Relaxed structures: R3m NiS(11-20) on Fm-3m Na2Te(110)

7 cells of NiS(11-20) on 3 of Na2Te(110), with [1-105] along [001]; the film is strained by −3.1% and −4.3% in the plane and +3.3% along its normal. The learned potential PET-MAD placed the film on the substrate, for up to three pairs of terminations. DFT then relaxed up to 6 Å on each side of the interface, with the rest of the substrate held and the rest of the film rigid, and the same atoms of each slab alone.

The strained slab of R3m NiS(11-20) alone (63 Ni and 63 S atoms), relaxed in r2SCAN+rVV10:
126
Lattice="0 7.2235 0 -15.3233 0 0 0 0 26.88" pbc="T T F"
S -9.515 5.539 6.641
S -14.05 2.595 6.717
S -12.049 0.473 6.753
S -5.098 1.585 6.781
S -0.514 4.794 6.767
S -3.042 6.521 7.063
S -7.79 3.202 7.154
Ni -12.025 2.579 7.511
Ni -10.027 0.167 7.643
Ni -3.034 1.494 7.606
Ni -5.518 3.611 7.632
Ni -13.73 4.59 7.57
Ni -7.545 5.367 7.593
Ni -0.794 6.771 7.667
Ni -13.828 1.036 8.231
Ni -0.26 3.163 8.248
Ni -9.625 3.934 8.193
Ni -6.712 1.654 8.295
Ni -2.175 4.913 8.303
Ni -4.763 7.218 8.289
S -8.084 0.031 8.547
Ni -12.152 6.368 8.522
S -3.594 3.347 8.602
S -10.31 1.998 8.713
S -5.784 5.398 8.731
S -1.238 1.32 8.761
S -11.874 4.3 8.815
S -14.315 6.3 8.819
S -4.18 0.464 10.347
S -6.403 2.448 10.342
S -15.108 3.606 10.349
S -8.681 4.525 10.335
S -13.074 1.5 10.391
S -1.997 5.57 10.369
S -10.912 6.648 10.402
Ni -2.001 0.602 10.73
Ni -4.228 2.675 10.714
Ni -12.93 3.691 10.746
Ni -6.474 4.707 10.713
Ni -8.665 6.754 10.674
Ni -10.882 1.614 10.788
Ni -15.157 5.78 10.791
S -9.012 1.379 11.947
S -6.848 6.561 11.948
S -0.239 0.386 12.041
Ni -5.626 1.111 11.988
Ni -14.418 2.196 12.007
S -2.44 2.451 11.986
Ni -7.833 3.165 11.977
S -11.176 3.455 12.05
Ni -1.245 4.219 12.009
S -4.644 4.507 11.965
Ni -10.03 5.254 12.002
S -13.367 5.519 12.038
Ni -3.442 6.283 11.97
Ni -12.245 0.103 12.056
Ni -2.038 0.583 13.29
Ni -10.794 1.615 13.29
Ni -4.227 2.647 13.29
Ni -12.984 3.679 13.29
Ni -6.417 4.711 13.29
Ni -15.173 5.743 13.29
Ni -8.605 6.775 13.29
S -4.279 0.486 13.649
S -13.035 1.518 13.649
S -6.468 2.55 13.649
S -15.224 3.582 13.649
S -8.657 4.614 13.649
S -2.09 5.646 13.649
S -10.846 6.677 13.649
S -0.996 1.002 15.233
S -9.752 2.034 15.233
S -3.185 3.066 15.233
S -11.941 4.098 15.233
S -5.374 5.129 15.233
S -14.13 6.161 15.233
S -7.563 7.193 15.233
Ni -5.34 0.083 15.602
Ni -14.096 1.115 15.602
Ni -7.529 2.147 15.602
Ni -0.962 3.179 15.602
Ni -9.718 4.211 15.602
Ni -3.151 5.243 15.602
Ni -11.907 6.275 15.602
Ni -8.897 0.598 16.874
S -12.321 0.9 16.863
Ni -2.33 1.629 16.874
S -5.754 1.932 16.863
Ni -11.086 2.661 16.874
S -14.51 2.964 16.863
Ni -4.519 3.693 16.874
S -7.943 3.996 16.863
Ni -13.275 4.725 16.874
S -1.376 5.028 16.863
Ni -6.708 5.757 16.874
S -10.132 6.06 16.863
Ni -0.141 6.789 16.874
S -3.565 7.092 16.863
Ni -5.324 0.136 18.219
Ni -14.08 1.168 18.219
Ni -7.513 2.2 18.219
Ni -0.946 3.232 18.219
Ni -9.702 4.264 18.219
Ni -3.135 5.296 18.219
Ni -11.891 6.328 18.219
S -0.916 0.891 18.575
S -9.672 1.922 18.575
S -3.105 2.954 18.575
S -11.861 3.986 18.575
S -5.294 5.018 18.575
S -14.05 6.05 18.575
S -7.483 7.082 18.575
Ni -2.861 0.908 19.609
Ni -11.617 1.94 19.609
Ni -5.05 2.972 19.609
Ni -13.806 4.004 19.609
Ni -7.239 5.036 19.609
Ni -0.672 6.068 19.609
Ni -9.428 7.1 19.609
S -4.853 0.952 20.262
S -13.609 1.984 20.262
S -7.042 3.016 20.262
S -0.475 4.048 20.262
S -9.231 5.08 20.262
S -2.664 6.112 20.262
S -11.42 7.144 20.262
